Relaxed structures: amorphous SiO2/HfO2 with an oxide layer of 50% B and 50% C

Each slab has the added oxide between SiO2 below and HfO2 above. Learned potentials melted, quenched and relaxed it. DFT then relaxed only its middle, for up to 12 steps.

A slab (B4C4Hf24O110Si24), relaxed in r2SCAN:
166
Lattice="10.5 0 0 0 10.5 0 0 0 30" pbc="T T F"
O 4.233 2.712 5.448
O 6.726 3.791 5.378
O 1.91 1.123 5.838
O 9.252 4.657 5.875
O 4.84 5.424 6.042
Si 5.255 3.833 6.064
O 0.233 6.815 6.191
O 0.331 9.541 6.213
Si 3.357 1.663 6.364
Si 7.985 3.82 6.406
O 4.16 0.255 6.592
O 8.288 2.269 6.725
O 8.543 8.26 6.667
Si 10.364 5.351 6.83
Si 10.164 8.204 6.827
Si 1.011 0.326 6.939
O 1.026 4.237 6.973
O 6.202 9.382 7.066
O 4.175 7.852 7.198
Si 4.406 6.244 7.408
Si 4.647 9.438 7.445
O 10.489 1.35 7.645
O 2.946 2.609 7.646
O 5.408 3.419 7.66
Si 7.622 9.087 7.72
O 7.623 4.59 7.797
O 3.037 5.492 7.799
Si 8.918 1.454 7.963
Si 2.288 4.052 7.974
O 8.337 10.475 8.057
O 1.908 10.267 8.164
O 9.9 5.67 8.362
O 10.433 8.205 8.441
Si 6.268 4.406 8.649
O 5.475 5.844 8.617
O 4.267 9.809 8.986
O 7.386 8.302 9.105
O 8.599 2.178 9.361
Si 10.288 6.881 9.368
Si 2.759 10.121 9.534
O 1.992 3.977 9.55
O 6.604 3.768 10.092
O 1.143 6.441 10.108
O 2.622 0.952 10.473
O 9.183 7.16 10.529
O 2.331 8.896 10.534
Si 7.668 2.64 10.587
Si 7.942 8.201 10.614
Si 1.742 5.07 10.695
O 6.896 1.35 11.2
O 8.386 9.663 11.169
O 3.054 5.445 11.595
O 6.765 7.689 11.607
O 0.278 1.301 11.73
O 8.72 3.115 11.728
O 0.721 4.349 11.719
Si 1.889 1.115 11.925
Si 7.602 0.214 12.136
O 4.368 8.704 12.147
Si 2.759 8.817 12.116
Si 9.643 2.095 12.606
O 2.333 2.469 12.734
Si 5.854 8.477 12.707
O 2.231 10.233 12.751
O 6.862 4.974 12.971
O 2.233 7.516 12.961
O 6.501 9.928 12.992
Si 1.264 3.672 13.096
Si 2.867 6.007 13.12
O 8.636 0.951 13.156
C 7.901 5.279 13.381
O 9.98 8.773 13.604
O 10.449 2.948 13.738
O 8.938 5.616 13.763
O 1.91 4.919 13.915
O 4.231 5.98 13.943
O 5.879 7.677 14.104
B 5.288 6.559 14.585
C 10.228 9.242 14.63
O 6.919 4.17 15.715
O 0.01 9.711 15.657
O 5.75 6.096 15.787
O 10.481 6.75 16.01
C 5.982 4.777 16.176
C 10.424 5.659 16.369
O 7.44 9.438 16.469
B 7.285 0.331 16.806
O 10.382 4.564 16.776
O 8.466 0.972 17.048
O 5.161 4.388 17.096
O 6.059 0.746 17.182
O 1.161 1.393 17.345
B 7.795 9.038 17.71
B 2.045 2.193 17.949
O 3.388 1.97 18.241
O 9.094 9.067 18.184
Hf 9.998 0.707 18.27
O 1.579 3.264 18.714
O 6.824 8.98 18.712
Hf 5.057 0.96 18.893
O 9.431 2.655 18.901
O 9.208 6.107 18.902
O 1.194 6.187 18.921
O 3.945 6.236 18.902
O 6.45 6.198 18.949
O 4.111 9.607 18.902
O 0.966 9.591 18.989
O 6.247 2.708 19.111
Hf 5.248 4.57 19.128
Hf 10.371 4.431 19.251
Hf 5.054 7.84 19.34
Hf 10.45 7.799 19.284
O 8.905 0.62 20.091
Hf 7.849 2.528 20.321
O 3.688 4.249 20.422
Hf 2.55 6.114 20.408
Hf 7.805 6.093 20.438
Hf 2.488 9.753 20.381
Hf 2.495 2.574 20.502
Hf 7.755 9.554 20.509
O 3.73 0.977 20.589
O 6.415 0.703 20.713
O 8.883 4.318 20.663
O 3.602 7.926 20.726
O 8.954 7.918 20.676
O 1.208 0.968 20.864
O 1.113 4.4 20.906
O 6.402 4.503 20.889
O 1.141 7.843 20.911
O 6.341 7.89 20.937
O 2.298 2.64 22.543
O 7.548 2.642 22.542
O 2.296 6.13 22.544
O 7.547 6.132 22.544
O 2.294 9.631 22.54
O 7.544 9.636 22.539
O 5.02 2.632 22.743
O 10.269 2.634 22.737
O 5.018 6.13 22.744
O 10.268 6.133 22.74
O 5.016 9.628 22.737
O 10.267 9.634 22.731
Hf 0.881 0.884 23.023
Hf 6.129 0.88 23.024
Hf 0.884 4.383 23.027
Hf 6.135 4.382 23.03
Hf 0.881 7.883 23.023
Hf 6.13 7.88 23.026
Hf 3.546 2.63 24.13
Hf 8.796 2.632 24.127
Hf 3.544 6.128 24.132
Hf 8.796 6.133 24.129
Hf 3.543 9.626 24.127
Hf 8.795 9.632 24.123
O 2.248 0.884 24.497
O 4.688 0.875 24.55
O 7.499 0.886 24.496
O 9.94 0.88 24.548
O 2.251 4.383 24.505
O 7.502 4.386 24.506
O 2.247 7.88 24.499
O 7.5 7.887 24.497
O 9.94 7.886 24.549
O 4.694 4.378 24.556
O 9.943 4.381 24.55
O 4.689 7.88 24.554

A slab (B4C4Hf24O110Si24), relaxed in r2SCAN:
166
Lattice="10.5 0 0 0 10.5 0 0 0 30" pbc="T T F"
O 2.177 1.953 5.17
O 4.917 3.121 5.432
O 10.025 1.533 5.588
O 7.594 2.522 5.684
O 1.139 9.95 5.69
O 7.888 10.375 5.817
Si 1.027 1.058 5.948
Si 3.613 2.255 5.943
O 4.228 0.771 6.117
Si 8.544 1.323 6.232
O 7.317 7.693 6.214
Si 6.32 3.353 6.269
O 6.665 4.953 6.276
O 0.892 7.412 6.428
O 9.104 5.886 6.549
O 3.289 8.769 6.568
Si 1.653 8.799 6.737
O 0.946 4.78 6.771
Si 7.343 9.203 6.817
Si 7.544 6.204 6.856
Si 0.102 6.146 7.078
Si 4.272 9.977 7.086
O 3.107 3.1 7.243
O 5.803 9.532 7.208
O 1.308 1.248 7.553
O 6.145 2.661 7.747
Si 2.081 4.221 7.778
O 8.712 1.345 7.877
O 3.034 5.487 8.134
O 8.376 9.32 8.097
O 1.35 9.315 8.278
O 7.179 6.339 8.435
O 3.615 0.023 8.471
Si 2.012 0.276 8.665
O 10.498 6.438 8.658
Si 8.544 0.18 9.001
O 5.148 4.439 9.129
O 1.419 3.829 9.207
Si 5.831 3.011 9.275
Si 3.988 5.477 9.415
O 4.719 6.875 9.573
Si 6.334 6.821 9.715
O 6.555 8.382 9.848
O 7.197 0.322 9.909
O 1.895 0.978 10.086
O 4.889 2.034 10.145
O 7.201 3.261 10.063
O 9.708 0.189 10.153
Si 10.05 6.191 10.192
O 9.105 4.891 10.268
Si 1.734 4.441 10.69
O 3.246 5.014 10.764
Si 6.592 9.621 10.835
O 9.304 7.445 10.875
Si 7.717 4.499 10.959
O 6.769 5.841 10.952
O 0.842 5.733 11.053
O 5.209 10.203 11.418
Si 4.903 1.291 11.596
Si 1.944 1.623 11.567
O 1.607 3.202 11.679
Si 9.824 0.359 11.807
O 7.457 9.029 12.056
O 3.408 1.374 12.207
Si 8.848 8.21 12.244
O 0.72 0.958 12.341
O 8.609 1.315 12.281
O 7.833 3.882 12.443
O 9.897 9.4 12.494
O 6.026 1.943 12.562
O 2.682 8.758 12.893
Si 7.557 2.35 12.954
O 8.787 7.154 13.466
O 3.628 3.806 13.722
C 3.537 8.857 13.663
C 4.023 4.779 14.175
O 4.403 8.923 14.445
O 7.716 2.397 14.539
O 4.433 5.787 14.624
B 8.375 7.519 14.732
O 7.787 8.688 15.013
B 8.699 2.397 15.51
O 9.285 1.18 15.759
O 8.594 6.694 15.839
O 4.002 0.623 15.973
O 9.005 3.538 16.165
O 2.72 2.333 16.72
O 6.274 4.879 16.744
O 5.779 7.839 16.683
C 3.181 1.225 16.805
B 9.594 0.475 16.885
Hf 4.86 6.165 16.923
O 9.547 9.619 16.91
O 2.815 5.586 16.961
O 3.096 7.933 16.997
Hf 8.152 5.093 17.102
Hf 7.87 8.536 17.053
Hf 4.559 9.48 17.11
B 2.395 6.867 17.456
O 6.467 10.059 17.536
O 2.943 0.375 17.851
O 9.873 1.109 18.085
O 8.047 6.859 18.354
O 1.553 6.698 18.522
O 5.866 1.877 18.608
O 8.486 4.12 18.786
O 4.476 6.31 18.846
O 4.285 3.453 18.85
O 0.977 3.804 18.902
Hf 2.635 4.713 18.9
C 4.827 2.328 19.12
Hf 9.805 2.831 19.223
O 8.22 9.342 19.17
O 4.566 9.447 19.186
O 1.075 9.268 19.376
Hf 6.584 10.418 19.614
Hf 2.708 10.297 19.877
Hf 9.897 10.261 19.91
O 0.988 1.275 20.133
O 8.214 1.344 20.061
O 4.25 1.571 20.05
Hf 8.129 7.191 20.384
Hf 1.038 7.371 20.463
Hf 4.773 7.411 20.504
O 6.428 8.533 20.633
O 2.6 5.642 20.664
O 9.845 5.889 20.686
O 6.362 5.95 20.76
O 2.897 8.355 20.791
O 9.793 8.407 20.863
O 9.806 3.116 21.378
O 2.807 3.137 21.626
O 6.29 3.141 21.582
O 6.285 0.617 21.743
O 2.827 0.57 21.8
O 9.789 0.556 21.841
Hf 1.093 2.125 22.018
Hf 7.992 2.117 22.011
Hf 4.565 2.203 22.096
O 1.044 6.591 22.416
O 4.545 6.59 22.41
O 8.058 6.587 22.415
Hf 2.815 5.057 22.613
Hf 6.32 5.054 22.612
Hf 9.815 5.053 22.614
O 1.064 4.068 23.111
O 4.565 4.071 23.11
O 8.064 4.064 23.12
O 1.048 9.162 23.092
O 4.554 9.163 23.081
O 8.048 9.157 23.095
Hf 2.796 10.262 23.63
Hf 6.297 10.262 23.641
Hf 9.794 10.26 23.64
O 1.054 1.098 23.795
O 4.553 1.098 23.797
O 8.055 1.094 23.813
Hf 1.051 7.494 24.221
Hf 4.552 7.498 24.216
Hf 8.055 7.49 24.223
O 2.805 6.243 24.353
O 6.305 6.245 24.35
O 9.805 6.239 24.359
O 2.807 8.684 24.933
O 6.294 8.683 24.941
O 9.8 8.68 24.941

A slab (B4C4Hf24O110Si24), relaxed in r2SCAN:
166
Lattice="10.5 0 0 0 10.5 0 0 0 29" pbc="T T F"
O 7.251 0.693 5.045
O 4.544 0.043 5.129
O 0.292 7.362 5.076
O 1.915 9.595 5.201
O 9.718 9.804 5.161
O 3.735 7.748 5.27
O 5.562 2.706 5.519
O 0.119 4.393 5.494
Si 0.486 8.895 5.645
Si 5.759 1.071 5.682
Si 3.477 9.357 5.651
Si 8.717 0.44 5.777
O 9.642 1.796 5.775
O 4.323 5.068 5.775
Si 0.344 5.976 5.972
Si 3.5 6.407 6.232
Si 5.507 4.121 6.391
O 1.92 6.02 6.45
Si 10.071 3.192 6.488
O 6.832 5.11 6.522
O 9.479 6.137 6.902
O 8.28 10.356 7.248
O 5.866 0.78 7.278
O 8.721 3.647 7.253
O 0.529 8.757 7.279
O 3.595 9.379 7.279
Si 8.234 5.179 7.389
O 0.654 3.058 7.704
O 4.152 6.838 7.659
O 6.113 8.684 7.665
O 5.189 3.599 7.899
Si 6.819 10.139 7.932
Si 4.563 8.34 8.083
O 0.574 0.648 8.275
Si 0.458 9.596 8.652
Si 0.878 2.058 8.923
O 7.89 5.526 8.942
O 3.534 1.817 9.098
Si 4.79 2.947 9.287
O 9.586 9.282 9.456
O 6.935 10.283 9.519
O 2.35 2.265 9.656
O 4.338 8.39 9.668
O 1.626 9.409 9.783
O 6.168 2.331 9.942
O 10.236 2.263 10.055
O 4.288 4.047 10.354
Si 8.405 5.706 10.478
O 9.244 7.048 10.66
O 9.65 4.706 10.791
Si 9.361 8.604 10.914
Si 6.822 10.057 11.108
Si 9.707 3.183 11.268
Si 4.362 8.568 11.267
Si 1.576 9.609 11.409
Si 6.747 2.3 11.474
O 7.075 5.646 11.454
O 5.284 9.859 11.539
O 7.922 8.975 11.556
O 8.151 3.047 11.689
Si 4.241 3.714 11.941
O 1.595 6.021 11.924
O 2.897 8.802 11.911
O 0.123 9.008 11.859
O 1.659 0.64 11.968
O 7.21 0.85 11.963
O 5.185 7.406 11.987
O 2.832 3.068 12.279
O 5.501 2.778 12.378
O 0.221 2.851 12.491
Si 5.873 6.05 12.495
Si 1.644 2.08 12.718
O 4.554 5.106 12.654
C 1.651 5.785 13.042
O 9.496 6.819 13.752
O 6.466 6.101 14
O 1.691 5.528 14.166
O 1.824 1.894 14.303
O 8.919 9.92 14.627
O 5.267 9.386 14.729
C 9.51 6.768 14.906
O 1.214 8.578 14.929
O 3.717 3.089 15.17
B 5.976 5.728 15.244
B 2.759 2.095 15.281
C 5.67 10.297 15.305
C 9.246 0.243 15.355
O 5.532 4.469 15.526
B 2.01 7.96 15.648
O 6.106 0.723 15.886
B 4.74 3.478 16.024
O 9.546 1.111 16.079
O 9.495 6.665 16.073
O 6.02 6.646 16.225
O 2.712 1.265 16.326
O 2.798 7.302 16.452
O 4.959 2.922 17.275
O 7.713 0.025 18.085
O 0.633 2.467 18.088
O 7.808 2.502 18.072
O 0.77 5.204 18.087
O 7.803 5.2 18.109
O 7.901 7.746 18.117
O 0.651 10.455 18.116
O 4.276 0.281 18.18
Hf 2.29 1.209 18.203
O 4.241 5.619 18.205
Hf 6.215 6.485 18.169
O 0.607 7.683 18.244
Hf 6.064 1.405 18.278
Hf 2.349 6.518 18.282
Hf 9.462 1.331 18.469
Hf 9.504 6.542 18.457
O 5.719 8.122 19.329
O 2.729 2.854 19.387
O 2.718 8.12 19.43
Hf 7.716 9.173 19.541
Hf 0.794 3.859 19.577
Hf 7.75 3.882 19.608
Hf 4.291 4.125 19.592
Hf 0.721 9.143 19.602
O 5.885 2.786 19.732
Hf 4.242 9.452 19.679
O 9.497 2.753 19.937
O 6.069 5.316 20.041
O 9.474 0.017 20.056
O 2.423 0.081 20.067
O 6.055 0.088 20.07
O 2.466 5.299 20.075
O 9.525 5.282 20.066
O 0.752 4.145 21.734
O 4.252 4.143 21.732
O 7.749 4.146 21.735
O 0.753 9.396 21.731
O 4.25 9.392 21.733
O 7.749 9.395 21.73
O 0.752 1.422 21.927
O 4.251 1.419 21.927
O 7.75 1.422 21.926
O 0.75 6.671 21.925
O 4.251 6.668 21.927
O 7.75 6.67 21.926
Hf 2.5 0.305 22.218
Hf 6 0.305 22.217
Hf 9.501 0.308 22.214
Hf 2.499 5.554 22.215
Hf 6 5.554 22.218
Hf 9.5 5.556 22.218
Hf 0.752 2.891 23.318
Hf 4.252 2.89 23.316
Hf 7.751 2.89 23.317
Hf 0.752 8.141 23.314
Hf 4.251 8.138 23.316
Hf 7.751 8.141 23.314
O 2.501 1.741 23.744
O 6.001 1.741 23.743
O 9.501 1.743 23.742
O 2.502 4.182 23.689
O 5.998 4.181 23.69
O 9.501 4.184 23.691
O 2.5 6.99 23.74
O 6.001 6.991 23.743
O 9.501 6.994 23.742
O 2.5 9.431 23.69
O 6.001 9.432 23.689
O 9.5 9.434 23.683

A slab (B4C4Hf24O110Si24), relaxed in r2SCAN:
166
Lattice="10.5 0 0 0 10.5 0 0 0 30" pbc="T T F"
O 6.674 5.241 5.498
O 9.338 4.465 5.638
O 5.724 2.921 5.742
O 8.583 6.984 5.727
O 5.652 0.36 5.872
O 0.932 2.723 6.014
O 3.814 4.537 5.953
O 0.122 8.522 5.97
O 7.84 9.416 5.966
Si 8.158 5.497 6.128
O 5.369 8.294 6.118
O 1.144 0.239 6.213
Si 5.435 4.437 6.197
O 3.397 1.702 6.305
O 3.029 6.829 6.334
Si 9.041 8.372 6.384
Si 5.002 1.686 6.488
Si 6.322 9.556 6.532
Si 0.051 3.935 6.592
Si 1.845 1.586 6.715
O 1.177 5.092 6.814
Si 1.333 9.261 6.816
Si 2.759 5.348 6.916
Si 4.019 7.942 6.95
O 2.973 9.179 6.859
O 5.596 4.886 7.759
O 8.157 5.403 7.755
O 5.412 1.902 8.033
O 9.838 3.473 7.987
O 8.956 8.503 8.006
O 6.14 9.698 8.15
O 1.737 1.59 8.335
O 4.577 7.365 8.386
O 0.969 8.95 8.373
O 3.217 5.222 8.498
Si 8.679 4.283 8.805
Si 4.744 5.787 8.812
Si 9.995 9.21 9.018
O 9.903 0.354 9.068
Si 0.459 1.534 9.298
O 7.448 3.324 9.264
Si 6.14 2.325 9.416
Si 5.996 10.002 9.727
O 6.754 0.937 10.006
O 9.425 5.061 9.964
O 4.899 2.944 10.237
O 5.51 5.667 10.212
O 4.489 10.229 10.306
O 6.656 8.749 10.493
O 9.71 8.675 10.469
O 0.548 2.374 10.595
O 1.794 7.062 10.649
B 1.138 3.412 11.437
O 2.509 3.439 11.487
Si 9.337 5.173 11.587
C 2.447 6.705 11.555
Si 4.144 3.054 11.709
Si 6.127 5.403 11.741
O 7.714 4.863 11.838
Si 4.222 10.427 11.938
O 0.191 4.248 11.98
O 9.667 6.644 12.115
Si 9.572 8.273 12.056
Si 6.556 8.46 12.111
O 2.76 9.842 12.238
O 4.279 1.537 12.283
O 5.097 4.265 12.335
O 3.106 6.328 12.433
O 6.122 6.905 12.367
O 8.093 8.69 12.609
O 5.453 9.557 12.632
O 0.287 8.989 12.769
O 9.235 1.543 12.87
C 8.251 1.731 13.453
Si 1.66 9.584 13.47
O 7.241 1.935 13.954
O 3.084 3.539 14.122
O 1.377 0.426 14.233
O 2.247 8.373 14.346
C 3.768 4.255 14.763
O 4.478 4.975 15.334
O 4.727 1.511 15.562
Si 2.717 8.248 15.911
O 4.372 8.419 15.878
C 5.613 0.923 16.013
O 9.691 1.507 16.133
Hf 1.046 1.026 16.186
O 6.503 0.306 16.437
O 2.314 6.823 16.525
O 1.952 2.647 16.602
O 2.062 9.528 16.704
O 7.984 3.005 16.831
O 7.177 5.333 16.768
B 5.005 8.192 17.075
B 9.046 2.114 17.297
B 7.836 4.269 17.269
O 6.349 8.16 17.263
O 0.909 0.759 18.221
O 8.544 0.917 18.179
O 10.002 2.768 18.215
O 4.097 8.026 18.167
O 8.95 8.158 18.18
O 3.522 4.412 18.331
Hf 2.461 6.203 18.444
Hf 7.557 6.555 18.424
O 8.403 4.693 18.487
Hf 7.543 9.69 18.516
O 3.331 1.069 18.557
Hf 2.012 2.861 18.609
O 1.045 4.898 18.839
Hf 2.172 9.78 18.866
O 1.308 7.796 19.027
O 5.773 10.136 19.268
O 5.854 6.002 19.367
O 5.841 2.775 19.527
Hf 9.955 1.165 19.801
Hf 9.852 4.227 19.835
O 6.977 8.07 19.768
Hf 4.741 1.204 19.935
Hf 4.787 4.383 19.892
Hf 10.033 8.187 19.939
Hf 5.035 8.003 20.002
O 0.8 2.667 20.25
O 0.697 9.907 20.216
O 9.079 6.313 20.25
O 3.508 6.367 20.301
O 8.698 9.859 20.284
O 3.408 2.841 20.423
O 3.544 9.627 20.398
O 8.685 2.697 20.488
O 4.664 1.018 22.039
O 9.916 1.026 22.044
O 4.658 4.521 22.034
O 9.909 4.535 22.041
O 4.666 8.016 22.042
O 9.918 8.04 22.051
O 2.135 1.024 22.236
O 7.385 1.025 22.239
O 2.129 4.524 22.227
O 7.381 4.53 22.234
O 2.136 8.027 22.239
O 7.387 8.029 22.246
Hf 3.245 2.775 22.516
Hf 8.495 2.779 22.52
Hf 3.249 6.273 22.517
Hf 8.499 6.279 22.53
Hf 3.251 9.775 22.523
Hf 8.503 9.779 22.535
Hf 0.662 1.028 23.628
Hf 5.911 1.022 23.627
Hf 0.661 4.528 23.624
Hf 5.907 4.523 23.622
Hf 0.667 8.029 23.634
Hf 5.912 8.022 23.63
O 1.805 2.778 24.046
O 4.61 2.774 23.993
O 7.052 2.776 24.046
O 9.861 2.787 23.994
O 1.811 6.274 24.045
O 4.614 6.267 23.996
O 9.868 6.283 24.004
O 4.615 9.771 24
O 9.867 9.787 24.015
O 7.057 6.272 24.055
O 1.81 9.779 24.051
O 7.057 9.776 24.057

A slab (B4C4Hf24O110Si24), relaxed in r2SCAN:
166
Lattice="10.5 0 0 0 10.5 0 0 0 30" pbc="T T F"
O 9.456 5.36 5.496
O 6.75 5.894 5.517
O 4.896 7.964 5.491
O 4.37 0.25 5.792
O 0.571 7.324 5.792
O 1.628 4.806 5.878
O 4.18 5.397 5.95
O 2.514 9.02 5.893
Si 5.356 6.507 6.111
O 3.513 2.834 6.237
Si 0.357 5.767 6.231
Si 4.083 9.208 6.216
O 0.042 10.028 6.246
O 6.089 2.103 6.258
Si 8.049 5.33 6.322
Si 1.043 8.726 6.452
Si 4.574 1.642 6.61
Si 3.06 4.377 6.55
O 7.927 3.803 6.831
O 8.487 1.21 7.028
Si 7.349 2.369 7.239
Si 9.803 0.37 7.45
O 8.207 6.273 7.643
O 5.62 6.753 7.693
O 4.476 9.098 7.797
O 0.142 5.611 7.852
O 1.114 8.47 8.045
O 4.504 1.344 8.215
O 0.369 1.413 8.154
O 2.906 4.525 8.174
Si 4.758 7.742 8.631
O 9.441 9.755 8.579
O 6.78 2.412 8.775
Si 9.351 6.058 8.757
O 3.315 7.041 8.797
Si 0.017 8.71 9.202
Si 2.946 5.593 9.387
Si 5.489 1.674 9.46
O 9.671 7.402 9.579
Si 0.357 1.787 9.727
O 8.86 5.027 9.9
O 5.502 7.955 10.04
O 0.268 3.361 10.084
O 6.116 0.437 10.325
O 1.603 5.861 10.262
O 9.511 1.127 10.38
O 4.592 2.471 10.547
O 4.087 5.166 10.455
O 0.874 9.171 10.477
O 1.634 1.24 10.556
Si 9.684 4.18 10.998
O 3.395 8.538 11.4
Si 4.958 8.109 11.562
Si 1.832 8.817 11.728
O 8.725 3.143 11.814
Si 6.352 0.259 11.928
Si 9.134 1.563 11.895
Si 1.327 5.96 11.87
O 10.477 5.101 12.082
Si 4.165 5.312 12.074
Si 1.601 1.155 12.193
Si 4.378 2.45 12.166
O 5.903 9.229 12.289
O 7.896 0.616 12.372
O 4.989 6.69 12.372
O 1.156 7.495 12.394
O 2.847 2.105 12.626
O 2.636 5.394 12.632
O 5.397 1.312 12.727
O 0.073 1.508 12.707
O 4.78 3.943 12.685
O 1.851 10.125 12.672
O 7.956 6.636 13.25
C 8.229 7.568 13.872
O 8.51 8.507 14.487
O 0.88 9.226 15.349
C 1.233 8.125 15.496
O 1.537 7.028 15.592
O 5.763 10.496 15.55
C 6.687 0.657 15.723
O 7.624 1.354 15.867
O 2.458 1.51 15.954
O 0.478 2.622 16.32
B 1.858 2.669 16.381
O 8.466 4.094 16.48
O 7.819 6.222 16.657
C 7.731 4.948 17.029
O 2.546 3.573 17.113
Hf 1.44 0.316 17.172
Hf 9.297 2.211 17.342
O 6.832 8.345 17.403
O 9.965 0.364 17.46
B 7.494 7.23 17.612
O 2.316 9.187 17.658
O 6.87 4.687 17.939
O 1.855 1.452 18.803
O 7.717 1.975 18.828
O 10.217 3.2 18.778
O 8.018 7.053 18.911
Hf 2.904 3.334 19.036
O 4.71 2.156 19.092
O 1.213 7.201 19.054
O 4.664 7.423 19.135
O 4.633 9.898 19.11
O 10.187 5.543 19.263
B 1.039 5.875 19.327
Hf 6.275 8.78 19.417
Hf 6.241 3.432 19.521
B 9.711 4.23 19.46
O 4.433 4.543 19.494
Hf 9.899 8.329 19.452
Hf 2.941 8.653 19.499
O 8.36 9.648 19.589
O 1.92 4.95 19.652
O 0.719 9.643 19.895
O 8.562 4.128 20.248
Hf 4.595 0.797 20.633
Hf 8.028 0.915 20.59
Hf 1.261 0.9 20.715
Hf 4.606 6.157 20.666
Hf 8.021 6.048 20.784
O 6.33 4.963 20.881
O 2.928 10.157 20.924
O 6.329 10.224 20.88
O 9.88 1.612 21.078
O 6.393 2.207 21.142
O 2.833 2.277 21.061
O 3.041 7.378 21.142
O 6.399 7.44 21.07
O 9.563 7.481 21.132
O 1.109 0.967 22.806
O 4.619 0.967 22.808
O 8.11 0.965 22.811
O 1.109 6.217 22.807
O 4.616 6.218 22.809
O 8.109 6.214 22.81
O 1.108 3.49 22.999
O 4.611 3.492 23.001
O 8.108 3.49 23.007
O 1.111 8.741 22.999
O 4.613 8.742 23.002
O 8.111 8.74 23.005
Hf 2.86 2.378 23.29
Hf 6.359 2.374 23.296
Hf 9.858 2.375 23.293
Hf 2.861 7.627 23.291
Hf 6.362 7.625 23.294
Hf 9.86 7.626 23.292
Hf 1.11 4.961 24.388
Hf 4.611 4.961 24.391
Hf 8.109 4.961 24.394
Hf 1.112 10.211 24.389
Hf 4.614 10.211 24.391
Hf 8.112 10.21 24.393
O 2.862 1.004 24.759
O 6.361 1.001 24.769
O 9.861 1.003 24.766
O 2.858 3.813 24.814
O 6.357 3.811 24.821
O 9.861 3.813 24.818
O 2.859 6.254 24.76
O 6.36 6.251 24.768
O 9.858 6.253 24.765
O 2.861 9.064 24.816
O 6.362 9.06 24.82
O 9.863 9.063 24.817

A slab (B4C4Hf24O110Si24), relaxed in r2SCAN:
166
Lattice="10.5 0 0 0 10.5 0 0 0 29" pbc="T T F"
O 3.771 7.743 5.01
O 9.585 5.311 5.113
O 9.465 2.635 5.236
O 9.933 0.17 5.288
O 1.26 6.575 5.287
O 5.697 9.625 5.29
O 1.648 9.165 5.388
O 7.476 1.032 5.651
Si 2.315 7.725 5.706
O 9.752 8.157 5.666
O 6.062 6.858 5.781
Si 5.131 8.196 5.797
Si 10.224 6.617 5.851
Si 9.016 1.282 6.004
O 4.958 1.707 5.987
Si 9.757 3.975 6.041
Si 0.182 9.459 6.004
Si 6.038 0.501 6.113
O 5.662 4.224 6.355
O 0.708 3.971 6.759
Si 4.71 3.021 6.925
O 3.136 3.356 6.953
Si 5.891 5.716 6.955
O 8.655 4.036 7.23
O 2.402 7.455 7.316
O 9.818 6.382 7.423
O 4.741 8.423 7.368
O 9.345 1.273 7.625
O 0.458 9.829 7.58
O 6.136 0.165 7.673
Si 1.774 3.389 7.824
O 4.539 5.926 7.847
O 7.151 5.95 7.944
Si 8.667 5.42 8.064
Si 3.788 7.325 8.123
O 1.317 1.88 8.255
Si 0.189 0.711 8.413
O 5.104 2.772 8.469
O 1.923 4.438 9.047
Si 5.654 10.272 9.147
O 4.04 10.023 9.367
O 9.047 5.279 9.611
O 3.573 7.519 9.694
O 6.399 8.925 9.697
O 0.149 0.335 9.982
Si 4.977 2.357 10.025
O 5.927 1.045 10.145
O 3.413 1.997 10.389
Si 3.569 8.934 10.488
Si 1.797 4.724 10.638
Si 9.614 6.084 10.881
O 9.331 7.696 10.855
O 0.711 5.863 10.971
O 2.061 9.195 10.992
O 5.372 3.534 11.083
O 1.298 3.32 11.294
O 3.231 5.083 11.324
Si 6.31 8.584 11.299
Si 0.9 10.279 11.315
O 4.73 8.878 11.646
Si 2.448 2.244 11.688
O 6.634 7.075 11.846
O 7.551 9.487 11.878
Si 8.975 8.722 12.099
O 1.664 0.93 12.154
Si 4.304 4.169 12.155
O 8.779 5.485 12.151
O 10.233 9.702 12.272
O 8.191 2.469 12.672
O 3.439 2.918 12.79
Si 7.746 6.484 12.916
C 9.132 2.669 13.327
O 5.011 4.977 13.323
O 8.677 7.752 13.38
O 5.2 0.444 13.598
O 10.076 2.865 13.983
O 7.065 5.769 14.179
C 5.46 1.296 14.337
B 5.81 5.239 14.405
O 1.178 6.456 14.392
O 2.872 7.904 14.445
C 1.635 7.632 14.517
O 0.738 8.588 14.799
O 8.508 0.219 14.914
O 5.726 2.152 15.074
C 8.165 9.702 15.453
O 5.402 5.068 15.671
B 1.026 9.398 15.923
O 7.822 8.716 15.988
O 2.257 9.988 16.081
Hf 0.84 5.773 16.373
Hf 3.671 8.399 16.362
O 5.178 9.638 16.362
O 1.683 3.9 16.454
B 0.623 3.215 16.941
O 1.899 7.304 16.935
O 9.922 3.923 16.954
O 9.646 6.674 16.954
O 0.17 9.573 16.955
Hf 5.595 5.263 17.614
O 4.434 6.97 17.628
O 0.702 1.992 17.654
O 7.046 1.057 17.947
O 3.661 1.284 18.008
O 7.186 6.491 17.961
Hf 1.829 0.086 18.144
Hf 5.347 0.094 18.08
O 7.121 3.946 18.161
Hf 8.812 5.194 18.235
O 3.433 9.256 18.275
Hf 10.282 8.018 18.514
O 4.389 4.13 18.643
O 0.604 5.718 18.603
O 8.655 8.978 18.881
O 1.132 9.193 19.324
Hf 7.404 2.315 19.381
B 1.649 5.291 19.38
O 5.66 9.064 19.421
Hf 3.638 2.612 19.52
Hf 3.969 7.682 19.514
Hf 7.271 7.773 19.528
Hf 0.135 2.503 19.625
O 9.137 3.768 19.649
O 1.836 3.939 19.636
O 8.993 6.562 19.831
O 1.922 1.296 19.938
O 5.479 1.581 19.947
O 2.419 6.301 19.934
O 9.095 1.248 19.971
O 5.522 6.493 20.018
O 0.292 2.447 21.642
O 3.798 2.446 21.636
O 7.296 2.447 21.639
O 0.297 7.698 21.652
O 3.799 7.699 21.652
O 7.3 7.701 21.653
O 0.298 5.172 21.84
O 3.798 5.172 21.835
O 7.297 5.175 21.84
O 0.296 10.42 21.839
O 3.797 10.419 21.838
O 7.297 10.42 21.846
Hf 2.047 1.036 22.122
Hf 5.546 1.035 22.124
Hf 9.046 1.038 22.128
Hf 2.048 6.289 22.133
Hf 5.547 6.29 22.132
Hf 9.048 6.29 22.134
Hf 0.296 3.701 23.226
Hf 3.797 3.699 23.22
Hf 7.295 3.699 23.224
Hf 0.296 8.954 23.235
Hf 3.796 8.953 23.235
Hf 7.297 8.952 23.238
O 2.048 2.408 23.591
O 5.545 2.405 23.593
O 9.043 2.407 23.599
O 2.047 7.66 23.606
O 5.548 7.657 23.608
O 9.049 7.66 23.609
O 2.048 4.848 23.653
O 5.544 4.846 23.653
O 9.046 4.848 23.654
O 2.046 10.103 23.656
O 5.543 10.101 23.66
O 9.048 10.103 23.66
